Relaxed point defects in PAsB2 (P-4m2)

Each is one defect in a periodic cell, named by the atoms that it adds and removes. Nearby atoms may have rearranged, and its site needn't be the most stable one. Unless it was free, the lattice is the bulk crystal's, which may come from another functional.

One interstitial As atom (As18B34P17, charge +2, atomic moments summing to 0.6 μB), loosely relaxed in r2SCAN+rVV10:
69
Lattice="-3.288 0 -9.3082 -9.864 -3.288 0 -6.576 6.576 4.6541" pbc="T T T"
B -13.162 -1.61 -8.232
B -9.854 -1.626 -8.219
As -11.451 -1.569 -6.98
As -8.238 -1.634 -6.982
As -8.191 1.635 -6.974
As -4.958 1.683 -6.987
B -14.8 0.03 -5.761
B -11.538 3.27 -5.814
B -8.196 3.291 -5.77
B -11.502 0.043 -5.737
B -8.211 0.009 -5.749
B -4.974 0.039 -5.725
P -13.156 0.025 -4.67
P -9.88 3.21 -4.748
P -13.169 3.279 -4.693
P -6.568 3.286 -4.657
P -9.844 0.015 -4.65
P -6.6 0.018 -4.623
P -3.283 0.034 -4.579
P -16.454 3.298 -4.648
B -10.206 4.888 -3.979
B -16.346 1.642 -3.575
B -13.111 1.659 -3.569
B -13.241 4.939 -3.636
B -13.165 -1.587 -3.549
B -9.818 -1.6 -3.511
B -6.56 -1.635 -3.544
B -9.842 1.653 -3.542
B -6.569 1.665 -3.538
As -9.606 6.018 -2.514
As -11.516 -1.593 -2.376
As -8.185 -1.612 -2.309
As -11.486 1.638 -2.349
As -14.712 1.653 -2.324
As -8.2 1.652 -2.323
As -4.931 1.667 -2.325
As -11.726 4.858 -2.31
As -7.759 4.841 -2.038
B -1.738 0.044 -1.221
B -11.506 0.01 -1.116
B -8.202 0.022 -1.09
B -4.944 0.022 -1.115
B -11.497 3.249 -1.101
B -14.753 3.304 -1.098
B -4.914 3.295 -1.093
B -8.169 3.202 -0.996
B -17.935 3.374 -0.956
P -9.953 -3.218 -0.233
P -13.137 0.009 -0.011
P -9.863 0.036 -0.032
P -6.561 0.02 0
P -3.31 0.03 -0.037
P -13.13 3.29 0.008
P -9.857 3.301 0
P -16.325 3.335 0.091
P -6.52 3.254 0.065
B -13.142 1.644 1.093
B -6.543 1.627 1.14
B -9.877 1.653 1.092
B -3.29 1.657 1.089
B -9.867 4.934 1.109
B -6.546 4.935 1.126
As -14.769 1.636 2.323
As -8.229 1.637 2.293
As -11.513 1.655 2.312
As -11.506 4.944 2.332
As -8.223 4.93 2.294
B -14.789 3.286 3.519
B -11.53 3.29 3.536

P in place of one B atom (As17B33P18, charge +2), loosely relaxed in r2SCAN+rVV10:
68
Lattice="-3.288 0 -9.3082 -9.864 -3.288 0 -6.576 6.576 4.6541" pbc="T T T"
P -13.157 -1.643 -8.187
B -9.832 -1.642 -8.224
As -8.2 -1.646 -6.979
As -8.248 1.645 -6.98
As -11.349 -1.644 -6.869
As -5.1 1.646 -6.869
B -8.221 0.001 -5.757
B -11.515 3.29 -5.756
B -8.219 3.291 -5.754
B -14.8 0.042 -5.732
B -11.506 0.038 -5.73
B -4.942 -0.033 -5.728
P -16.434 3.281 -4.657
P -13.156 3.289 -4.661
P -9.866 3.268 -4.663
P -13.153 0.001 -4.644
P -9.852 0.005 -4.644
P -6.589 -0.01 -4.638
P -3.292 0.006 -4.643
P -6.584 3.3 -4.643
B -9.865 -1.647 -3.553
B -6.569 1.648 -3.552
B -13.163 1.652 -3.556
B -13.15 4.931 -3.557
B -6.582 -1.651 -3.542
B -13.156 -1.64 -3.543
B -9.863 1.643 -3.545
B -16.438 1.652 -3.543
B -9.865 4.893 -3.536
As -11.504 -1.644 -2.339
As -8.228 -1.645 -2.333
As -14.795 1.645 -2.328
As -4.933 1.647 -2.327
As -11.518 1.662 -2.349
As -8.211 1.664 -2.343
As -11.516 4.926 -2.333
As -8.212 4.929 -2.331
B -11.536 0.012 -1.131
B -8.198 0.012 -1.125
B -4.936 0.003 -1.107
B -1.674 -0.007 -1.128
B -18.083 3.256 -1.072
B -14.794 3.285 -1.102
B -11.513 3.291 -1.104
B -8.22 3.294 -1.1
B -4.936 3.291 -1.107
P -9.867 0.152 -0.108
P -13.158 0.008 -0.008
P -6.571 0.01 -0.004
P -3.296 -0.007 -0.005
P -16.425 3.275 0.01
P -13.153 3.289 -0.004
P -9.867 3.312 -0.012
P -6.574 3.291 -0.007
B -13.151 1.646 1.095
B -3.33 1.646 1.083
B -9.869 1.688 1.116
B -6.587 1.651 1.096
B -9.877 4.939 1.105
B -6.576 4.925 1.108
As -14.789 1.628 2.312
As -11.518 1.658 2.319
As -8.218 1.653 2.32
As -11.515 4.936 2.325
As -8.23 4.918 2.309
B -14.774 3.28 3.53
B -11.508 3.296 3.548
P -6.578 6.427 4.548

P in place of one B atom (As17B33P18, charge +1, atomic moments summing to 0.5 μB), loosely relaxed in r2SCAN+rVV10:
68
Lattice="-3.288 0 -9.3082 -9.864 -3.288 0 -6.576 6.576 4.6541" pbc="T T T"
P -13.162 -1.638 -8.261
B -9.846 -1.642 -8.219
As -8.206 -1.647 -6.981
As -8.237 1.639 -6.98
As -11.387 -1.639 -6.889
As -5.067 1.659 -6.883
B -8.221 -0.004 -5.753
B -11.513 3.286 -5.753
B -8.218 3.281 -5.753
B -14.799 0.045 -5.735
B -11.506 0.031 -5.734
B -4.937 -0.019 -5.735
P -9.857 6.296 -4.791
P -9.866 3.231 -4.657
P -16.44 3.283 -4.656
P -13.157 3.293 -4.661
P -13.151 0.009 -4.645
P -9.854 -0.012 -4.639
P -6.585 -0.007 -4.64
P -3.288 0.022 -4.645
P -6.579 3.303 -4.645
B -13.164 1.66 -3.555
B -6.568 1.653 -3.552
B -13.15 4.932 -3.554
B -9.867 -1.658 -3.545
B -13.148 -1.628 -3.536
B -6.589 -1.647 -3.533
B -9.862 1.611 -3.543
B -16.443 1.652 -3.541
B -9.866 4.836 -3.542
As -11.498 -1.644 -2.318
As -8.233 -1.649 -2.312
As -14.797 1.646 -2.326
As -4.931 1.65 -2.325
As -11.52 1.662 -2.346
As -8.211 1.661 -2.342
As -11.512 4.926 -2.334
As -8.221 4.927 -2.33
B -11.525 0.025 -1.123
B -8.208 0.025 -1.114
B -4.936 0.007 -1.1
B -1.662 -0.027 -1.123
B -18.085 3.265 -1.08
B -14.799 3.286 -1.099
B -11.518 3.299 -1.102
B -8.22 3.299 -1.099
B -4.934 3.292 -1.101
P -9.871 0.242 -0.094
P -13.149 0.005 -0.009
P -6.577 0.009 -0.001
P -3.288 -0.006 -0.004
P -16.432 3.272 0.011
P -13.157 3.29 0.001
P -6.573 3.288 -0.003
P -9.871 3.351 -0.011
B -13.146 1.639 1.093
B -6.584 1.648 1.103
B -3.316 1.646 1.086
B -9.869 1.746 1.113
B -6.577 4.922 1.11
B -9.881 4.964 1.094
As -14.783 1.618 2.306
As -11.513 1.669 2.32
As -8.221 1.656 2.322
As -11.514 4.942 2.326
As -8.237 4.916 2.308
B -14.777 3.255 3.532
B -11.511 3.304 3.553

As in place of one B atom (As18B33P17, charge +2), loosely relaxed in r2SCAN+rVV10:
68
Lattice="-3.288 0 -9.3082 -9.864 -3.288 0 -6.576 6.576 4.6541" pbc="T T T"
As -13.157 -1.644 -8.18
B -9.819 -1.642 -8.221
As -8.188 -1.646 -6.979
As -8.253 1.641 -6.983
As -11.298 -1.644 -6.831
As -5.151 1.645 -6.832
B -8.222 0 -5.753
B -11.516 3.286 -5.761
B -8.22 3.286 -5.755
B -14.811 0.048 -5.724
B -11.497 0.042 -5.719
B -4.949 -0.036 -5.717
P -16.434 3.28 -4.656
P -13.156 3.289 -4.665
P -9.866 3.257 -4.662
P -13.154 0.005 -4.646
P -9.848 0.008 -4.633
P -6.593 -0.014 -4.63
P -3.29 0.012 -4.642
P -6.588 3.307 -4.637
B -13.167 1.656 -3.561
B -6.566 1.652 -3.553
B -13.145 4.929 -3.56
B -6.584 -1.652 -3.537
B -13.157 -1.635 -3.544
B -9.863 -1.65 -3.548
B -9.861 1.643 -3.541
B -16.442 1.654 -3.538
B -9.866 4.877 -3.54
As -11.526 1.668 -2.355
As -11.504 -1.644 -2.341
As -8.227 -1.648 -2.328
As -14.796 1.647 -2.328
As -4.932 1.649 -2.326
As -8.205 1.671 -2.347
As -11.516 4.929 -2.335
As -8.215 4.934 -2.33
B -11.539 0.021 -1.143
B -8.193 0.021 -1.134
B -4.936 0.004 -1.108
B -1.676 -0.018 -1.14
B -18.072 3.253 -1.059
B -14.793 3.285 -1.1
B -11.515 3.296 -1.105
B -8.219 3.3 -1.101
B -4.937 3.292 -1.107
P -9.868 0.204 -0.143
P -13.157 0.009 -0.011
P -6.571 0.01 -0.003
P -3.295 -0.011 -0.008
P -16.419 3.268 0.023
P -13.154 3.289 -0.003
P -9.869 3.324 -0.015
P -6.574 3.288 -0.006
B -13.148 1.643 1.091
B -6.592 1.648 1.098
B -3.339 1.645 1.081
B -9.872 1.706 1.108
B -9.88 4.945 1.099
B -6.573 4.917 1.11
As -14.783 1.618 2.305
As -8.224 1.649 2.317
As -11.517 1.657 2.316
As -11.514 4.935 2.326
As -8.235 4.912 2.3
B -14.77 3.265 3.522
B -11.51 3.296 3.547
P -6.578 6.372 4.514

As in place of one B atom (As18B33P17, charge +1, atomic moments summing to 0.5 μB), loosely relaxed in r2SCAN+rVV10:
68
Lattice="-3.288 0 -9.3082 -9.864 -3.288 0 -6.576 6.576 4.6541" pbc="T T T"
As -13.153 -1.648 -8.233
B -9.828 -1.64 -8.211
As -8.19 -1.647 -6.981
As -8.252 1.637 -6.982
As -11.314 -1.643 -6.827
As -5.133 1.657 -6.834
B -11.515 3.284 -5.757
B -8.216 3.28 -5.751
B -11.494 0.039 -5.716
B -8.22 -0.004 -5.75
B -4.948 -0.026 -5.721
B -14.809 0.053 -5.725
P -9.865 3.234 -4.657
P -16.44 3.286 -4.652
P -13.159 3.293 -4.668
P -13.153 0.011 -4.646
P -9.849 -0.001 -4.627
P -6.588 -0.014 -4.63
P -3.29 0.021 -4.642
P -6.58 3.313 -4.637
B -13.172 1.665 -3.562
B -6.56 1.657 -3.556
B -13.142 4.931 -3.557
B -9.864 -1.658 -3.545
B -6.593 -1.652 -3.531
B -13.151 -1.627 -3.538
B -9.855 1.621 -3.536
B -16.447 1.658 -3.534
B -9.862 4.842 -3.543
As -11.528 1.667 -2.36
As -8.233 -1.65 -2.313
As -11.5 -1.647 -2.327
As -14.799 1.647 -2.325
As -4.931 1.65 -2.323
As -8.197 1.671 -2.348
As -11.509 4.931 -2.337
As -8.221 4.935 -2.324
B -11.538 0.03 -1.146
B -8.197 0.032 -1.131
B -4.937 0.006 -1.099
B -1.673 -0.034 -1.14
B -18.074 3.257 -1.056
B -14.797 3.285 -1.097
B -11.519 3.299 -1.109
B -8.22 3.302 -1.099
B -4.935 3.292 -1.101
P -9.875 0.283 -0.163
P -13.149 0.002 -0.014
P -6.578 0.009 0.001
P -3.289 -0.007 -0.004
P -16.425 3.261 0.024
P -13.155 3.289 -0.002
P -9.875 3.348 -0.014
P -6.575 3.287 -0.003
B -13.142 1.635 1.086
B -6.596 1.648 1.105
B -3.331 1.645 1.089
B -9.875 1.74 1.105
B -6.57 4.914 1.117
B -9.888 4.959 1.09
As -14.771 1.609 2.301
As -11.513 1.664 2.317
As -8.231 1.65 2.32
As -11.517 4.941 2.326
As -8.245 4.91 2.295
B -14.768 3.248 3.52
B -11.514 3.303 3.549
P -6.571 6.271 4.47

B in place of one P atom (As36B73P35, charge -2), relaxed in r2SCAN+rVV10:
144
Lattice="0 9.864 -9.3082 9.864 0 -9.3082 -9.864 0 -9.3082" pbc="T T T"
P -0.001 6.579 -23.275
B 0 4.935 -22.17
B -3.292 8.222 -22.168
B 0 8.224 -22.171
B 3.292 8.222 -22.168
As -1.643 4.924 -20.941
As 1.643 4.924 -20.941
As -4.939 8.223 -20.942
As -1.645 8.219 -20.944
As 1.645 8.219 -20.944
As 4.938 8.223 -20.941
B -1.637 3.279 -19.724
B 1.636 3.279 -19.724
B -4.936 6.577 -19.718
B -1.644 6.573 -19.722
B 1.643 6.573 -19.722
B 4.935 6.577 -19.718
B -8.354 9.863 -19.624
P -0.001 3.243 -18.609
P -3.289 6.576 -18.616
P -0.001 6.567 -18.614
P 3.288 6.576 -18.616
B 0 1.513 -17.609
B -3.287 4.928 -17.515
B 0 4.911 -17.524
B 3.286 4.928 -17.516
B -6.586 8.227 -17.51
B -3.291 8.221 -17.511
B -0.001 8.217 -17.514
B 3.291 8.22 -17.512
B 6.585 8.227 -17.51
As -1.609 1.631 -16.321
As 1.608 1.631 -16.321
As -4.932 4.932 -16.29
As -1.641 4.926 -16.29
As 1.641 4.926 -16.29
As 4.931 4.932 -16.291
As -8.256 8.233 -16.321
As -4.941 8.22 -16.291
As -1.646 8.219 -16.288
As 1.645 8.219 -16.288
As 4.94 8.22 -16.291
As 8.255 8.234 -16.321
B -1.647 0 -15.079
B 1.646 0 -15.079
B -4.933 3.286 -15.065
B -1.643 3.272 -15.077
B 1.642 3.272 -15.077
B 4.932 3.286 -15.065
B -8.222 6.591 -15.077
B -4.931 6.577 -15.065
B -1.643 6.572 -15.066
B 1.642 6.572 -15.066
B 4.931 6.577 -15.065
B 8.221 6.592 -15.077
P -3.284 0 -13.968
P 0 0 -13.974
P 3.283 0 -13.968
P -6.578 3.283 -13.958
P -3.284 3.287 -13.965
P -0.001 3.286 -13.967
P 3.283 3.287 -13.966
P 6.577 3.284 -13.958
P -6.581 6.577 -13.965
P -3.286 6.581 -13.958
P -0.001 6.581 -13.956
P 3.286 6.581 -13.959
P 6.58 6.578 -13.965
B -3.292 1.643 -12.86
B 0 1.641 -12.863
B 3.292 1.643 -12.86
B -6.577 4.932 -12.86
B -3.287 4.931 -12.86
B 0 4.93 -12.861
B 3.286 4.931 -12.86
B 6.577 4.933 -12.86
B -6.592 1.643 -12.848
B 6.592 1.643 -12.848
B -3.272 8.222 -12.849
B -0.001 8.218 -12.847
B 3.272 8.221 -12.849
As -8.234 1.609 -11.603
As -4.939 1.641 -11.634
As -1.645 1.645 -11.636
As 1.645 1.645 -11.636
As 4.938 1.641 -11.634
As 8.233 1.61 -11.603
As -4.932 4.932 -11.633
As -1.643 4.94 -11.633
As 1.643 4.94 -11.633
As 4.931 4.932 -11.634
As -1.631 8.255 -11.603
As 1.63 8.255 -11.603
B -4.954 -0.001 -10.402
B -1.648 0 -10.412
B 1.647 0 -10.412
B 4.954 0 -10.402
B -4.937 3.286 -10.41
B -1.645 3.29 -10.414
B 1.643 3.29 -10.414
B 4.936 3.286 -10.41
B -1.638 6.585 -10.415
B 1.636 6.585 -10.415
B 8.352 0 -10.316
P -6.623 0 -9.315
P -3.298 0 -9.31
P -0.001 0 -9.308
P 3.297 0 -9.31
P 6.622 0 -9.315
P -6.584 3.281 -9.308
P -3.29 3.289 -9.308
P -0.001 3.297 -9.306
P 3.288 3.289 -9.308
P 6.583 3.281 -9.308
P -3.281 6.583 -9.308
P -0.001 6.622 -9.301
P 3.28 6.583 -9.308
B 0.001 8.352 -8.302
B -6.586 1.637 -8.202
B -3.291 1.644 -8.204
B 0 1.647 -8.206
B 3.291 1.644 -8.204
B 6.585 1.637 -8.202
B -3.287 4.936 -8.207
B 3.287 4.936 -8.207
B 0 4.954 -8.215
As -4.941 1.644 -6.983
As -1.645 1.645 -6.98
As 1.645 1.645 -6.98
As 4.94 1.643 -6.983
As -1.641 4.938 -6.982
As 1.641 4.938 -6.982
B -4.93 -0.001 -5.757
B -1.641 0 -5.755
B 1.64 0 -5.755
B 4.929 0 -5.756
B -1.643 3.292 -5.758
B 1.642 3.291 -5.757
P -3.287 0.001 -4.649
P -0.001 0 -4.643
P 3.285 0 -4.649
P -0.001 3.284 -4.648
B 0 1.647 -3.539
B 0 0 -0.001

B in place of one As atom (As35B73P36, charge -2), relaxed in r2SCAN+rVV10:
144
Lattice="0 9.864 -9.3082 9.864 0 -9.3082 -9.864 0 -9.3082" pbc="T T T"
P 0.004 6.586 -23.273
B 0.002 4.939 -22.167
B -3.292 8.224 -22.164
B 0.008 8.245 -22.19
B 3.281 8.245 -22.19
As -1.637 8.225 -20.952
As 1.644 8.227 -20.953
As 4.925 8.225 -20.951
As -1.638 4.925 -20.934
As 1.644 4.93 -20.939
As -4.939 8.227 -20.935
B -1.617 3.281 -19.696
B 1.644 3.293 -19.708
B -4.936 6.573 -19.724
B -1.64 6.579 -19.723
B 1.645 6.582 -19.725
B 4.929 6.578 -19.724
B -8.22 9.86 -19.709
P 0.029 0.033 -18.569
P -3.277 3.284 -18.613
P 0.03 3.256 -18.569
P 3.259 3.254 -18.57
P -6.578 6.58 -18.615
P -3.289 6.576 -18.619
P 0.002 6.573 -18.615
P 3.286 6.572 -18.615
B -3.281 4.931 -17.513
B 0.014 4.929 -17.514
B 3.276 4.928 -17.516
B -6.589 8.224 -17.516
B -3.293 8.22 -17.512
B 0.002 8.219 -17.514
B 3.288 8.218 -17.514
B 6.582 8.22 -17.512
B 0.198 1.645 -17.374
As -1.578 1.644 -16.298
B 1.645 1.643 -16.29
As -4.93 4.934 -16.291
As -1.635 4.923 -16.289
As 1.646 4.866 -16.278
As 4.923 4.922 -16.29
As -4.941 8.228 -16.29
As -1.645 8.218 -16.288
As 1.645 8.206 -16.286
As 4.935 8.218 -16.288
As 8.229 8.23 -16.288
As -8.22 8.285 -16.279
B 1.644 0.196 -15.204
B 1.644 3.092 -15.203
B -1.639 0.013 -15.063
B -4.929 3.288 -15.065
B -1.639 3.275 -15.063
B 4.928 3.274 -15.065
B 1.644 6.546 -15.077
B -8.22 6.606 -15.077
B -4.932 6.581 -15.067
B -1.642 6.569 -15.066
B 4.931 6.569 -15.068
B 8.22 6.582 -15.066
B 1.644 9.859 -15.066
P -3.284 0.002 -13.963
P 0.034 0.029 -14.007
P 3.255 0.029 -14.008
P -6.575 3.291 -13.961
P -3.283 3.286 -13.962
P 0.034 3.259 -14.006
P 3.255 3.26 -14.007
P 6.572 3.286 -13.963
P -6.58 6.586 -13.966
P -3.287 6.575 -13.959
P 0.005 6.566 -13.964
P 3.284 6.566 -13.965
P 6.575 6.576 -13.959
P 0 9.862 -13.959
P 3.289 9.862 -13.961
B -6.58 1.645 -12.857
B -3.294 1.644 -12.854
B -0.004 1.643 -12.869
B 3.294 1.644 -12.871
B 6.583 1.644 -12.854
B -6.577 4.939 -12.859
B -3.29 4.928 -12.854
B 0.008 4.906 -12.881
B 3.281 4.907 -12.882
B 6.579 4.928 -12.855
B -3.284 8.223 -12.855
B 0.002 8.213 -12.859
B 3.286 8.213 -12.86
As -8.219 1.645 -11.621
As -4.939 1.644 -11.625
As -1.642 1.643 -11.639
As 1.645 1.644 -11.647
As 4.93 1.645 -11.639
As 8.227 1.645 -11.624
As -4.938 4.924 -11.625
As -1.635 4.925 -11.642
As 1.645 4.925 -11.644
As 4.924 4.925 -11.643
As -1.637 8.228 -11.625
As 1.644 8.223 -11.63
B -4.957 0.007 -10.389
B -1.651 0.001 -10.411
B 1.645 0.004 -10.414
B 4.94 0.001 -10.412
B 8.246 0.008 -10.388
B -4.957 3.28 -10.388
B -1.651 3.284 -10.411
B 1.644 3.283 -10.414
B 4.94 3.286 -10.411
B -1.64 6.572 -10.415
B 1.644 6.569 -10.417
P -6.605 0.034 -9.262
P -3.298 0.004 -9.304
P -0.002 0 -9.308
P 3.292 0 -9.309
P 6.586 0.005 -9.304
P -3.298 3.283 -9.304
P -0.002 3.288 -9.308
P 3.291 3.288 -9.309
P -3.288 6.576 -9.31
P 0.002 6.58 -9.306
B -3.317 1.643 -8.193
B -0.005 1.644 -8.203
B 3.294 1.644 -8.204
B 6.607 1.645 -8.194
B -3.294 4.93 -8.204
B 0 4.934 -8.205
B 3.287 4.933 -8.207
B 0.013 8.224 -8.206
B -6.774 1.643 -8.066
As -4.998 1.642 -6.991
As -1.659 1.643 -6.981
As 1.645 1.644 -6.98
As 4.948 1.645 -6.982
As -1.647 4.934 -6.979
As 1.644 4.947 -6.979
B -4.936 0.011 -5.756
B -1.645 0 -5.755
B 4.934 0.001 -5.756
B -1.646 3.287 -5.756
B 1.644 3.293 -5.758
P -3.292 0.002 -4.654
P 0 3.291 -4.652
B 0.005 1.645 -3.547
